Relaxed structures from a DFT study of Sb on Zn's site in ZnO (P63mc)

They can include metastable forms and reference structures, such as a clean host or a free molecule. Learned potentials proposed many of the starting structures, and made any amorphous part.

A periodic cell (O70SbZn69, charge +3), relaxed in HSE06:
140
Lattice="0 11.2562 -5.221 8.1234 -8.4421 -5.221 -8.1234 -8.4421 -5.221" pbc="T T T"
O 0.011 -9.392 -13.669
O -0.012 -3.742 -13.658
Zn -0.051 -7.537 -13.074
Zn 1.625 -4.624 -13.072
Zn -3.227 -1.893 -13.071
Zn -1.64 -4.68 -13.023
Zn 0.004 -1.849 -13.011
Zn 3.245 -1.849 -13.011
O 0.006 -13.111 -11.08
O -1.617 -10.303 -11.06
O 1.624 -10.316 -11.059
O -3.243 -7.498 -11.061
O 0.02 -7.496 -11.125
O 3.229 -7.496 -11.125
O -1.615 -4.696 -11.06
O 1.625 -4.715 -11.124
O -3.233 -1.883 -11.085
O -1.615 0.927 -11.083
O 1.625 0.918 -11.052
O 4.864 0.927 -11.083
O 0.014 -1.88 -11.031
O 3.236 -1.88 -11.031
O -4.85 0.923 -10.958
Sb -6.499 1.879 -10.748
Zn 0.016 1.877 -10.454
Zn 3.233 1.877 -10.454
Zn -0.125 -14.898 -10.377
Zn -1.628 -12.171 -10.443
Zn 1.624 -12.176 -10.418
Zn 0.012 -9.365 -10.444
Zn -1.603 -6.57 -10.45
Zn 1.624 -6.568 -10.439
Zn -3.23 -3.766 -10.442
Zn 0.013 -3.769 -10.449
Zn 3.236 -3.769 -10.449
Zn -4.848 -1.099 -10.387
Zn -1.615 -0.944 -10.441
Zn 1.625 -0.939 -10.387
Zn 4.864 -0.944 -10.441
Zn -3.1 1.934 -10.386
Zn 6.349 1.934 -10.386
O -6.499 1.879 -8.777
O -1.618 -12.193 -8.458
O -3.248 -9.373 -8.45
O 0.009 -9.373 -8.464
O 3.24 -9.373 -8.465
O -4.866 -6.564 -8.455
O -1.617 -6.572 -8.468
O 1.625 -6.566 -8.472
O 4.866 -6.572 -8.468
O -6.499 -3.755 -8.475
O 0.003 -3.768 -8.464
O 3.246 -3.768 -8.464
O -3.245 -3.746 -8.462
O 6.494 -3.746 -8.462
O -1.643 -0.929 -8.457
O 4.893 -0.929 -8.457
O -0.014 1.886 -8.466
O 3.263 1.886 -8.466
O -1.632 4.688 -8.475
O 1.624 4.685 -8.463
O 4.881 4.688 -8.475
O 1.624 -12.198 -8.443
O -4.885 -0.95 -8.448
O 1.625 -0.934 -8.352
O -3.248 1.888 -8.447
O 6.497 1.888 -8.447
O -4.862 4.7 -8.437
Zn -4.767 -10.382 -7.9
Zn -0.051 -1.909 -7.88
Zn 3.3 -1.909 -7.879
Zn -4.824 0.906 -7.853
Zn 1.625 1.004 -7.875
Zn -1.648 6.549 -7.85
Zn -1.592 -10.319 -7.849
Zn 1.624 -10.318 -7.825
Zn 4.841 -10.319 -7.85
Zn -3.226 -7.489 -7.842
Zn 0.01 -7.502 -7.835
Zn 3.239 -7.502 -7.835
Zn -4.866 -4.661 -7.843
Zn -1.625 -4.699 -7.844
Zn 1.625 -4.702 -7.832
Zn 4.874 -4.699 -7.844
Zn -6.499 -1.902 -7.799
Zn -3.244 -1.887 -7.813
Zn 6.493 -1.887 -7.813
Zn -1.612 0.936 -7.818
Zn 4.862 0.936 -7.818
Zn -3.234 3.763 -7.802
Zn -0.007 3.762 -7.843
Zn 3.256 3.762 -7.843
Zn 1.624 6.541 -7.849
O -3.264 -7.507 -5.852
O -0.002 -7.509 -5.853
O 3.251 -7.509 -5.853
O 6.513 -7.507 -5.852
O -4.881 -4.668 -5.859
O -1.638 -4.687 -5.854
O 4.887 -4.687 -5.854
O -0.009 3.764 -5.855
O 3.258 3.764 -5.855
O -1.641 6.56 -5.864
O 1.624 6.577 -5.858
O 1.625 -4.696 -5.845
O -3.258 -1.861 -5.839
O -0.02 -1.885 -5.834
O 3.269 -1.885 -5.834
O -1.632 0.944 -5.84
O 1.624 0.967 -5.832
O -3.26 3.746 -5.839
O -6.499 -7.471 -5.735
Zn 1.625 -0.934 -5.73
O -0.024 9.365 -5.738
Zn -1.602 -6.555 -5.235
Zn 1.624 -6.579 -5.229
Zn 4.851 -6.555 -5.234
Zn -4.75 -6.456 -5.156
Zn -0.004 -3.782 -5.244
Zn 3.253 -3.782 -5.244
Zn -3.247 -3.729 -5.222
Zn -4.887 -0.923 -5.223
Zn -1.648 -0.921 -5.231
Zn 4.897 -0.921 -5.231
Zn -3.272 1.872 -5.229
Zn -0.028 1.9 -5.237
Zn 3.276 1.9 -5.236
Zn -1.645 4.676 -5.221
Zn 1.624 4.665 -5.237
Zn -0.027 7.343 -5.166
O -3.256 -3.751 -3.237
O 0.003 -3.758 -3.238
O 3.246 -3.758 -3.238
O -1.626 -0.931 -3.23
O -0.008 1.878 -3.234
Zn -0.107 -1.94 -2.679
Zn 1.625 1.067 -2.678
Zn -1.649 0.953 -2.621
Zn -0.008 3.781 -2.622
O 1.625 -0.935 -2.376

A periodic cell (O70SbZn69, charge +1), relaxed in HSE06:
140
Lattice="0 11.2562 -5.221 8.1234 -8.4421 -5.221 -8.1234 -8.4421 -5.221" pbc="T T T"
O 0.012 -9.377 -13.684
O -0.005 -3.735 -13.677
Zn -1.615 -4.699 -13.06
Zn -3.234 -1.939 -13.073
Zn -0.012 -1.859 -13.058
Zn -0.017 -7.513 -13.032
Zn 1.614 -4.659 -13.021
Zn 3.239 -1.868 -13.042
O 0.004 -13.13 -11.075
O -1.594 -10.325 -11.098
O 1.635 -10.321 -11.058
O -3.242 -7.456 -11.114
O -0.006 -7.503 -11.057
O 3.251 -7.505 -11.062
O -1.628 -4.667 -11.078
O -3.28 -1.86 -11.089
O -0.019 -1.852 -11.074
O 3.243 -1.873 -11.056
O 1.616 0.935 -11.071
O 4.872 0.934 -11.072
O -1.657 0.954 -11.083
O 1.618 -4.675 -11.044
O -4.943 0.977 -10.906
Zn -1.623 -12.194 -10.464
Zn 1.625 -6.563 -10.454
Zn -1.617 -6.54 -10.451
Zn -3.254 -3.747 -10.451
Zn 3.242 1.873 -10.459
Zn 6.486 1.877 -10.452
Zn -0.012 -14.992 -10.437
Zn 1.625 -12.194 -10.438
Zn 0.015 -9.377 -10.446
Zn -0.01 -3.728 -10.448
Zn 3.249 -3.748 -10.432
Zn -4.896 -0.992 -10.369
Zn -1.645 -0.928 -10.449
Zn 1.616 -0.936 -10.44
Zn 4.873 -0.941 -10.447
Zn -3.216 1.922 -10.365
Zn -0.004 1.87 -10.449
Zn -6.592 1.933 -10.349
O -3.132 -9.211 -8.581
O -1.654 -12.176 -8.469
O 1.618 -12.192 -8.456
O 0.031 -9.372 -8.462
O 3.271 -9.383 -8.457
O 1.637 -6.572 -8.471
O 4.893 -6.583 -8.465
O -4.87 -6.548 -8.466
O -1.585 -6.508 -8.468
O -6.503 -3.75 -8.464
O 6.517 -3.766 -8.472
O -3.254 -3.739 -8.467
O 0.002 -3.723 -8.465
O -1.632 -0.94 -8.462
O 4.886 -0.94 -8.455
O -0.011 1.846 -8.463
O 3.24 1.868 -8.474
O 6.51 1.876 -8.474
O 1.594 4.624 -8.479
O -1.635 4.683 -8.458
O 4.875 4.659 -8.474
O 3.258 -3.758 -8.443
O -4.878 -0.942 -8.42
O 1.631 -0.939 -8.446
O -6.521 1.898 -8.396
O -3.249 1.883 -8.416
O -4.881 4.697 -8.447
Zn 1.609 -4.698 -7.878
Zn 4.894 -4.707 -7.866
Zn 3.26 -1.879 -7.856
Zn 6.517 -1.892 -7.864
Zn 4.876 0.954 -7.876
Sb -4.667 -10.437 -7.779
Zn -1.563 -10.3 -7.845
Zn 1.65 -10.317 -7.835
Zn 4.888 -10.318 -7.835
Zn 0.011 -7.493 -7.843
Zn 3.258 -7.505 -7.845
Zn -3.205 -7.375 -7.825
Zn -4.876 -4.664 -7.832
Zn -1.616 -4.645 -7.832
Zn -6.509 -1.885 -7.812
Zn -3.244 -1.875 -7.813
Zn -0.001 -1.861 -7.832
Zn -4.889 0.945 -7.821
Zn -1.627 0.924 -7.814
Zn 1.626 0.939 -7.837
Zn -0.03 3.712 -7.838
Zn 3.242 3.737 -7.847
Zn -3.262 3.767 -7.808
Zn 1.537 6.46 -7.835
Zn -1.648 6.555 -7.833
O -3.26 -7.498 -5.85
O -0.02 -7.516 -5.858
O 3.247 -7.508 -5.86
O 6.508 -7.509 -5.853
O 1.588 -4.719 -5.893
O 4.897 -4.712 -5.878
O 0 3.736 -5.852
O 3.244 3.763 -5.86
O 1.62 6.564 -5.859
O -6.504 -7.496 -5.842
O -4.876 -4.69 -5.85
O -1.635 -4.685 -5.847
O -3.236 -1.877 -5.834
O 0.024 -1.874 -5.828
O 3.284 -1.892 -5.839
O -1.616 0.929 -5.835
O 1.639 0.923 -5.832
O -3.252 3.753 -5.831
O -1.622 6.564 -5.849
O 0 9.381 -5.849
Zn 3.237 -3.819 -5.366
Zn 4.928 -0.891 -5.36
Zn 1.654 -0.95 -5.285
Zn -4.879 -6.553 -5.203
Zn -1.622 -6.557 -5.221
Zn 1.614 -6.589 -5.244
Zn 4.874 -6.584 -5.241
Zn -3.257 -3.752 -5.214
Zn -0.004 -3.764 -5.235
Zn -4.866 -0.936 -5.22
Zn -1.616 -0.943 -5.215
Zn -3.247 1.87 -5.228
Zn 0.006 1.867 -5.223
Zn 3.26 1.892 -5.236
Zn -1.619 4.685 -5.233
Zn 1.616 4.678 -5.224
Zn -0.005 7.501 -5.218
O 3.162 -3.934 -3.363
O -3.257 -3.752 -3.231
O -0.012 -3.765 -3.243
O 1.788 -1.028 -3.179
O -1.581 -0.95 -3.229
O 0.03 1.845 -3.235
Zn -0.013 -1.92 -2.591
Zn -1.613 0.932 -2.612
Zn 1.655 0.978 -2.585
Zn 0.008 3.738 -2.616

A periodic cell (O70SbZn69, charge +3), relaxed in DD-r2SCAN (23.1% exact exchange):
140
Lattice="0 11.1744 -5.1763 8.0644 -8.3808 -5.1763 -8.0644 -8.3808 -5.1763" pbc="T T T"
O 0.012 -9.321 -13.554
O -0.009 -3.717 -13.541
Zn -0.042 -7.479 -12.962
Zn 1.613 -4.599 -12.959
Zn -3.201 -1.883 -12.962
Zn -1.625 -4.647 -12.913
Zn 0.006 -1.84 -12.896
Zn 3.219 -1.84 -12.896
O 0.008 -13.013 -10.987
O -1.602 -10.228 -10.963
O 1.612 -10.24 -10.965
O -3.217 -7.443 -10.964
O 0.022 -7.441 -11.027
O 3.202 -7.441 -11.027
O -1.601 -4.663 -10.963
O 1.612 -4.684 -11.024
O -3.206 -1.869 -10.991
O -1.601 0.916 -10.987
O 1.612 0.907 -10.951
O 4.826 0.917 -10.987
O 0.016 -1.869 -10.931
O 3.208 -1.869 -10.931
O -4.813 0.914 -10.87
Sb -6.452 1.865 -10.663
Zn -1.612 -12.083 -10.354
Zn 0.014 -9.296 -10.354
Zn -1.589 -6.523 -10.36
Zn -3.204 -3.738 -10.355
Zn 0.015 -3.743 -10.356
Zn 3.21 -3.743 -10.356
Zn 0.015 1.86 -10.362
Zn 3.209 1.86 -10.362
Zn -0.118 -14.788 -10.291
Zn 1.612 -12.085 -10.329
Zn 1.612 -6.521 -10.343
Zn -4.809 -1.087 -10.304
Zn -1.601 -0.94 -10.35
Zn 1.612 -0.934 -10.285
Zn 4.826 -0.94 -10.35
Zn -3.08 1.914 -10.302
Zn 6.305 1.914 -10.302
O -6.452 1.866 -8.704
O -1.603 -12.108 -8.385
O 1.612 -12.111 -8.369
O -3.22 -9.304 -8.375
O 0.012 -9.306 -8.389
O 3.213 -9.306 -8.389
O -4.828 -6.514 -8.381
O -1.603 -6.524 -8.393
O 1.612 -6.519 -8.392
O 4.828 -6.524 -8.393
O -6.452 -3.726 -8.406
O -3.221 -3.716 -8.389
O 0.003 -3.74 -8.385
O 3.221 -3.74 -8.385
O 6.445 -3.716 -8.389
O -4.852 -0.94 -8.378
O -1.632 -0.923 -8.38
O 4.857 -0.922 -8.38
O -3.23 1.873 -8.375
O -0.016 1.869 -8.388
O 3.241 1.869 -8.388
O 6.454 1.873 -8.375
O 1.612 4.646 -8.389
O -4.83 4.664 -8.364
O -1.624 4.65 -8.403
O 4.848 4.65 -8.403
O 1.613 -0.927 -8.265
Zn -4.731 -10.309 -7.841
Zn -1.578 -10.247 -7.783
Zn 1.612 -10.247 -7.754
Zn 4.803 -10.247 -7.783
Zn 0.009 -7.45 -7.765
Zn 3.216 -7.45 -7.765
Zn -3.201 -7.434 -7.776
Zn -1.615 -4.665 -7.777
Zn 1.612 -4.668 -7.761
Zn 4.84 -4.665 -7.777
Zn -4.832 -4.625 -7.779
Zn -0.053 -1.895 -7.802
Zn 3.278 -1.895 -7.802
Zn -4.798 0.903 -7.786
Zn -1.606 0.93 -7.751
Zn 4.831 0.93 -7.751
Zn 1.613 0.997 -7.799
Zn -0.009 3.733 -7.778
Zn 3.234 3.733 -7.778
Zn -1.639 6.498 -7.786
Zn 1.612 6.489 -7.784
Zn -6.452 -1.888 -7.736
Zn -3.225 -1.87 -7.747
Zn 6.45 -1.87 -7.747
Zn -3.215 3.733 -7.737
O -3.246 -7.456 -5.801
O -0.005 -7.458 -5.798
O 3.23 -7.458 -5.798
O 6.471 -7.456 -5.802
O -1.631 -4.656 -5.802
O 1.612 -4.665 -5.79
O 4.856 -4.656 -5.802
O -4.848 -4.632 -5.811
O -0.021 -1.872 -5.772
O 3.247 -1.872 -5.772
O -3.237 -1.847 -5.787
O -1.623 0.938 -5.788
O 1.612 0.962 -5.77
O -3.239 3.718 -5.787
O -0.011 3.74 -5.805
O 3.235 3.74 -5.805
O -1.634 6.511 -5.815
O 1.612 6.535 -5.809
O -6.452 -7.414 -5.691
Zn 1.612 -0.927 -5.664
O -0.027 9.295 -5.694
Zn -1.597 -6.511 -5.192
Zn 1.612 -6.535 -5.184
Zn 4.822 -6.511 -5.192
Zn -0.007 -3.76 -5.199
Zn 3.232 -3.76 -5.199
Zn -3.227 -3.702 -5.178
Zn -4.854 -0.916 -5.178
Zn -1.64 -0.914 -5.185
Zn 4.865 -0.914 -5.185
Zn -3.251 1.858 -5.184
Zn -0.03 1.89 -5.193
Zn 3.255 1.89 -5.192
Zn -1.635 4.643 -5.178
Zn 1.612 4.636 -5.198
Zn -4.722 -6.408 -5.115
Zn -0.031 7.293 -5.128
O -3.236 -3.727 -3.209
O 0.001 -3.736 -3.209
O 3.224 -3.736 -3.209
O -1.619 -0.924 -3.199
O -0.012 1.867 -3.206
Zn -0.108 -1.928 -2.665
Zn 1.612 1.061 -2.664
Zn -1.638 0.946 -2.6
Zn -0.008 3.756 -2.603
O 1.612 -0.929 -2.367

A periodic cell (O70SbZn69, charge +1), relaxed in DD-r2SCAN (23.1% exact exchange):
140
Lattice="0 11.1744 -5.1763 8.0644 -8.3808 -5.1763 -8.0644 -8.3808 -5.1763" pbc="T T T"
O 0.011 -9.307 -13.567
O -0.008 -3.704 -13.56
Zn -1.607 -4.662 -12.951
Zn -3.222 -1.922 -12.97
Zn -0.022 -7.459 -12.919
Zn 1.598 -4.619 -12.906
Zn 3.212 -1.852 -12.93
Zn -0.019 -1.84 -12.949
O 0.003 -13.033 -10.982
O -1.582 -10.25 -11.006
O 1.623 -10.245 -10.961
O -3.218 -7.394 -11.026
O -0.01 -7.448 -10.959
O 3.226 -7.449 -10.964
O -1.619 -4.629 -10.985
O 3.216 -1.859 -10.959
O -3.264 -1.844 -10.996
O -0.024 -1.834 -10.98
O 1.6 0.928 -10.977
O 4.835 0.927 -10.977
O -1.651 0.952 -10.989
O 1.602 -4.637 -10.944
O -4.924 0.979 -10.797
Zn -0.014 -14.881 -10.35
Zn -1.614 -12.104 -10.379
Zn 1.61 -12.105 -10.35
Zn 0.014 -9.309 -10.357
Zn -1.608 -6.488 -10.363
Zn 1.61 -6.514 -10.368
Zn -3.235 -3.716 -10.365
Zn -0.015 -3.695 -10.359
Zn -1.641 -0.918 -10.364
Zn 1.6 -0.928 -10.351
Zn 4.836 -0.934 -10.359
Zn -0.008 1.854 -10.36
Zn 3.215 1.859 -10.373
Zn 6.437 1.863 -10.368
Zn 3.224 -3.72 -10.342
Zn -4.865 -0.98 -10.276
Zn -6.556 1.926 -10.252
Zn -3.2 1.908 -10.271
O -3.119 -9.125 -8.522
O -1.648 -12.085 -8.4
O 1.602 -12.102 -8.383
O 0.029 -9.302 -8.388
O 3.251 -9.316 -8.384
O -4.838 -6.497 -8.394
O -1.572 -6.454 -8.395
O 1.624 -6.526 -8.4
O 4.86 -6.539 -8.393
O -6.459 -3.721 -8.393
O -3.234 -3.709 -8.395
O -0.001 -3.689 -8.391
O 3.234 -3.732 -8.368
O 6.472 -3.744 -8.4
O -1.622 -0.933 -8.39
O 1.619 -0.933 -8.373
O 4.852 -0.934 -8.382
O -0.013 1.828 -8.389
O 3.213 1.853 -8.403
O 6.462 1.866 -8.404
O -1.627 4.648 -8.385
O 1.578 4.585 -8.408
O 4.835 4.626 -8.403
O -4.849 4.664 -8.372
O -4.845 -0.933 -8.342
O -6.48 1.89 -8.313
O -3.229 1.87 -8.337
Zn -1.559 -10.218 -7.784
Zn 1.638 -10.24 -7.77
Zn 4.86 -10.242 -7.771
Zn 3.234 -7.45 -7.781
Zn 0.009 -7.437 -7.777
Zn -3.183 -7.312 -7.76
Zn 1.593 -4.664 -7.818
Zn 4.859 -4.675 -7.802
Zn -4.844 -4.629 -7.767
Zn -1.607 -4.605 -7.766
Zn 3.236 -1.865 -7.792
Zn 6.471 -1.881 -7.801
Zn -0.001 -1.843 -7.76
Zn -4.859 0.94 -7.752
Zn 1.613 0.93 -7.765
Zn 4.84 0.949 -7.816
Zn -0.034 3.681 -7.773
Zn 3.215 3.709 -7.783
Zn 1.518 6.408 -7.772
Zn -1.639 6.508 -7.768
Sb -4.587 -10.387 -7.692
Zn -6.465 -1.871 -7.744
Zn -3.222 -1.861 -7.745
Zn -1.619 0.916 -7.746
Zn -3.242 3.741 -7.741
O -0.025 -7.463 -5.807
O 3.221 -7.454 -5.81
O 6.46 -7.454 -5.803
O -6.46 -7.44 -5.793
O -3.241 -7.444 -5.8
O -4.843 -4.655 -5.8
O -1.628 -4.651 -5.796
O 1.568 -4.689 -5.849
O 4.861 -4.679 -5.829
O -3.21 -1.862 -5.781
O 0.031 -1.859 -5.77
O 3.265 -1.881 -5.793
O -1.603 0.921 -5.782
O 1.63 0.908 -5.775
O -3.231 3.726 -5.779
O -0.001 3.706 -5.802
O 3.217 3.737 -5.811
O -1.612 6.516 -5.798
O 1.607 6.518 -5.811
O -0.002 9.314 -5.8
Zn 3.208 -3.794 -5.333
Zn 4.893 -0.878 -5.327
Zn -4.847 -6.504 -5.159
Zn -1.614 -6.51 -5.178
Zn 1.598 -6.542 -5.204
Zn 4.837 -6.537 -5.2
Zn -3.237 -3.724 -5.169
Zn -0.007 -3.738 -5.192
Zn 1.655 -0.95 -5.225
Zn -4.83 -0.929 -5.176
Zn -1.601 -0.937 -5.169
Zn -3.223 1.856 -5.185
Zn 0.008 1.85 -5.179
Zn 3.236 1.88 -5.194
Zn -1.607 4.65 -5.19
Zn 1.602 4.647 -5.183
Zn -0.006 7.448 -5.176
O 3.118 -3.906 -3.351
O -3.237 -3.724 -3.202
O -0.017 -3.737 -3.216
O -1.557 -0.946 -3.198
O 0.039 1.82 -3.206
O 1.824 -1.05 -3.132
Zn 0.008 -1.906 -2.572
Zn -1.599 0.923 -2.592
Zn 1.653 0.953 -2.566
Zn 0.01 3.702 -2.598

A periodic cell (O70SbZn69, charge +3), relaxed in r2SCAN:
140
Lattice="0 11.2083 -5.2113 8.0889 -8.4062 -5.2113 -8.0889 -8.4062 -5.2113" pbc="T T T"
O 0.012 -9.35 -13.647
O -0.01 -3.729 -13.635
Zn -0.041 -7.5 -13.047
Zn -1.631 -4.661 -12.996
Zn 1.618 -4.615 -13.042
Zn -3.21 -1.888 -13.046
Zn 0.006 -1.846 -12.983
Zn 3.229 -1.846 -12.983
O 0.008 -13.051 -11.066
O 0.022 -7.464 -11.104
O 3.213 -7.464 -11.104
O 1.618 -4.697 -11.1
O -3.212 -1.876 -11.069
O -1.603 0.917 -11.064
O 4.838 0.917 -11.065
O -1.607 -10.259 -11.041
O 1.617 -10.271 -11.042
O -3.226 -7.465 -11.041
O -1.605 -4.677 -11.039
O 0.017 -1.875 -11.012
O 3.218 -1.875 -11.012
O -4.812 0.908 -10.952
O 1.617 0.91 -11.033
Sb -6.472 1.871 -10.735
Zn -0.121 -14.831 -10.358
Zn -1.618 -12.12 -10.422
Zn 1.617 -12.122 -10.396
Zn 0.014 -9.324 -10.422
Zn -1.592 -6.543 -10.427
Zn 1.617 -6.541 -10.411
Zn -3.214 -3.75 -10.421
Zn 0.015 -3.753 -10.422
Zn 3.219 -3.753 -10.421
Zn -4.822 -1.094 -10.37
Zn -1.603 -0.944 -10.415
Zn 1.617 -0.937 -10.356
Zn 4.838 -0.944 -10.415
Zn -3.085 1.919 -10.368
Zn 0.017 1.865 -10.427
Zn 3.217 1.865 -10.427
Zn 6.319 1.92 -10.368
O -6.471 1.872 -8.751
O 0.012 -9.333 -8.45
O 3.223 -9.333 -8.451
O -1.606 -6.542 -8.453
O 1.617 -6.538 -8.453
O 4.841 -6.542 -8.454
O -6.472 -3.738 -8.466
O -1.627 4.664 -8.462
O 1.617 4.659 -8.45
O 4.862 4.664 -8.462
O -1.608 -12.145 -8.445
O 1.617 -12.148 -8.43
O -3.226 -9.331 -8.435
O -4.839 -6.532 -8.442
O -3.23 -3.727 -8.449
O 0.004 -3.749 -8.444
O 3.231 -3.749 -8.444
O 6.465 -3.728 -8.45
O -4.866 -0.943 -8.436
O -1.635 -0.926 -8.438
O 4.87 -0.926 -8.438
O -3.238 1.879 -8.433
O -0.014 1.873 -8.446
O 3.249 1.874 -8.446
O 6.473 1.879 -8.433
O -4.844 4.677 -8.423
O 1.618 -0.93 -8.338
Zn -4.743 -10.341 -7.895
Zn -1.581 -10.278 -7.832
Zn 1.617 -10.277 -7.805
Zn 4.816 -10.278 -7.832
Zn -3.209 -7.456 -7.824
Zn 0.01 -7.473 -7.815
Zn 3.225 -7.473 -7.815
Zn -1.619 -4.677 -7.827
Zn 1.617 -4.681 -7.812
Zn 4.854 -4.677 -7.827
Zn -4.846 -4.638 -7.829
Zn -6.472 -1.894 -7.785
Zn -3.234 -1.876 -7.797
Zn -0.047 -1.897 -7.848
Zn 3.282 -1.897 -7.848
Zn 6.468 -1.876 -7.797
Zn -4.814 0.907 -7.835
Zn -1.611 0.933 -7.8
Zn 4.846 0.933 -7.8
Zn 1.618 0.994 -7.845
Zn -3.224 3.745 -7.785
Zn -0.008 3.744 -7.828
Zn 3.243 3.744 -7.827
Zn -1.645 6.518 -7.835
Zn 1.617 6.508 -7.833
O -4.863 -4.644 -5.854
O -1.642 6.531 -5.858
O 1.617 6.554 -5.852
O -3.254 -7.478 -5.844
O -0.004 -7.481 -5.841
O 3.239 -7.481 -5.841
O 6.489 -7.478 -5.844
O -1.636 -4.67 -5.846
O 1.617 -4.68 -5.834
O 4.871 -4.67 -5.846
O -3.247 -1.853 -5.83
O -0.022 -1.879 -5.81
O 3.257 -1.879 -5.81
O -1.628 0.941 -5.83
O 1.617 0.965 -5.809
O -3.249 3.73 -5.828
O -0.01 3.752 -5.848
O 3.245 3.752 -5.848
O -6.472 -7.419 -5.739
Zn 1.617 -0.93 -5.666
O -0.043 9.314 -5.741
Zn 1.617 -6.556 -5.217
Zn -1.601 -6.531 -5.224
Zn 4.835 -6.531 -5.224
Zn -0.007 -3.774 -5.231
Zn 3.241 -3.774 -5.231
Zn -3.237 -3.714 -5.211
Zn -4.868 -0.918 -5.21
Zn -1.647 -0.916 -5.217
Zn 4.881 -0.915 -5.216
Zn -3.262 1.864 -5.216
Zn -0.032 1.897 -5.225
Zn 3.266 1.896 -5.224
Zn -1.64 4.657 -5.21
Zn 1.617 4.651 -5.229
Zn -0.033 7.312 -5.159
Zn -4.734 -6.425 -5.147
O 0.001 -3.752 -3.235
O 3.233 -3.752 -3.235
O -3.246 -3.738 -3.235
O -1.628 -0.925 -3.225
O -0.016 1.874 -3.232
Zn -0.112 -1.935 -2.684
Zn 1.617 1.067 -2.684
Zn -1.646 0.95 -2.614
Zn -0.008 3.767 -2.618
O 1.617 -0.932 -2.397

A periodic cell (O70SbZn69, charge +1), relaxed in r2SCAN:
140
Lattice="0 11.2083 -5.2113 8.0889 -8.4062 -5.2113 -8.0889 -8.4062 -5.2113" pbc="T T T"
O 0.013 -9.337 -13.663
O -0.007 -3.717 -13.655
Zn -0.019 -7.484 -13.003
Zn -1.608 -4.681 -13.035
Zn 1.606 -4.634 -12.991
Zn -3.219 -1.935 -13.049
Zn 3.224 -1.859 -13.015
Zn -0.014 -1.849 -13.032
O 0.004 -13.074 -11.058
O -1.586 -10.283 -11.082
O -3.23 -7.421 -11.098
O -1.623 -4.646 -11.061
O -3.268 -1.851 -11.072
O -0.021 -1.843 -11.057
O 1.607 0.93 -11.054
O 4.85 0.93 -11.054
O -1.653 0.951 -11.065
O 1.628 -10.278 -11.038
O -0.009 -7.472 -11.036
O 3.235 -7.473 -11.043
O 1.609 -4.653 -11.022
O 3.228 -1.865 -11.037
O -4.925 0.973 -10.85
Zn -0.013 -14.928 -10.417
Zn -1.616 -12.142 -10.443
Zn 1.618 -12.144 -10.417
Zn 0.015 -9.338 -10.424
Zn -1.613 -6.511 -10.43
Zn 1.616 -6.535 -10.435
Zn -3.242 -3.73 -10.431
Zn -0.013 -3.71 -10.427
Zn 3.234 -3.731 -10.408
Zn -1.641 -0.924 -10.427
Zn 1.607 -0.932 -10.418
Zn 4.852 -0.937 -10.426
Zn -0.007 1.86 -10.428
Zn 3.225 1.865 -10.44
Zn 6.457 1.868 -10.433
Zn -4.875 -0.988 -10.341
Zn -6.573 1.93 -10.318
Zn -3.203 1.913 -10.336
O -3.114 -9.177 -8.575
O -1.649 -12.123 -8.457
O 4.87 -6.555 -8.454
O -4.851 -6.524 -8.454
O -1.579 -6.482 -8.455
O 1.629 -6.545 -8.459
O 6.49 -3.751 -8.46
O -6.477 -3.735 -8.453
O -3.243 -3.724 -8.455
O -0.001 -3.705 -8.451
O -0.013 1.838 -8.451
O 3.224 1.86 -8.463
O 6.482 1.868 -8.462
O 1.588 4.604 -8.468
O 4.854 4.635 -8.464
O 1.61 -12.141 -8.442
O 0.033 -9.331 -8.448
O 3.258 -9.342 -8.445
O 3.243 -3.742 -8.427
O -4.858 -0.94 -8.399
O -1.627 -0.936 -8.45
O 1.622 -0.934 -8.434
O 4.866 -0.936 -8.441
O -6.497 1.894 -8.371
O -3.236 1.877 -8.393
O -4.862 4.678 -8.434
O -1.63 4.665 -8.446
Zn 1.599 -4.678 -7.864
Zn 4.874 -4.687 -7.852
Zn 6.49 -1.884 -7.85
Zn 4.854 0.951 -7.862
Sb -4.651 -10.39 -7.752
Zn -1.553 -10.256 -7.829
Zn 1.645 -10.274 -7.818
Zn 4.868 -10.274 -7.82
Zn 0.011 -7.46 -7.827
Zn 3.243 -7.472 -7.831
Zn -3.193 -7.346 -7.809
Zn -4.857 -4.647 -7.818
Zn -1.612 -4.625 -7.815
Zn -6.483 -1.879 -7.794
Zn -3.231 -1.87 -7.794
Zn -0.003 -1.851 -7.814
Zn 3.243 -1.868 -7.84
Zn -4.87 0.941 -7.805
Zn -1.621 0.919 -7.796
Zn 1.617 0.936 -7.82
Zn -0.032 3.697 -7.824
Zn 3.227 3.721 -7.831
Zn -3.249 3.754 -7.79
Zn 1.532 6.433 -7.821
Zn -1.639 6.53 -7.818
O 3.231 -7.476 -5.853
O 1.577 -4.7 -5.886
O 4.879 -4.693 -5.871
O 3.229 3.749 -5.853
O 1.615 6.539 -5.854
O -6.478 -7.465 -5.835
O -3.249 -7.47 -5.844
O -0.023 -7.485 -5.85
O 6.481 -7.477 -5.845
O -4.857 -4.672 -5.844
O -1.632 -4.667 -5.839
O -3.223 -1.87 -5.824
O 0.02 -1.867 -5.82
O 3.267 -1.883 -5.832
O -1.61 0.925 -5.825
O 1.631 0.922 -5.825
O -3.24 3.739 -5.821
O -0.001 3.723 -5.847
O -1.615 6.539 -5.842
O 0 9.342 -5.842
Zn 3.223 -3.802 -5.365
Zn 4.907 -0.887 -5.359
Zn 1.643 -0.943 -5.271
Zn 1.604 -6.561 -5.235
Zn 4.852 -6.557 -5.232
Zn -4.86 -6.527 -5.192
Zn -1.618 -6.531 -5.211
Zn -3.247 -3.738 -5.202
Zn -0.007 -3.748 -5.224
Zn -4.846 -0.932 -5.21
Zn -1.611 -0.938 -5.204
Zn -3.235 1.863 -5.219
Zn 0.004 1.862 -5.213
Zn 3.244 1.886 -5.226
Zn -1.612 4.667 -5.223
Zn 1.608 4.661 -5.215
Zn -0.004 7.471 -5.209
O 3.156 -3.919 -3.368
O -3.245 -3.736 -3.227
O -0.01 -3.746 -3.241
O 1.764 -1.014 -3.186
O -1.577 -0.944 -3.226
O 0.027 1.838 -3.234
Zn -0.012 -1.906 -2.589
Zn -1.609 0.929 -2.607
Zn 1.643 0.969 -2.583
Zn 0.008 3.721 -2.61
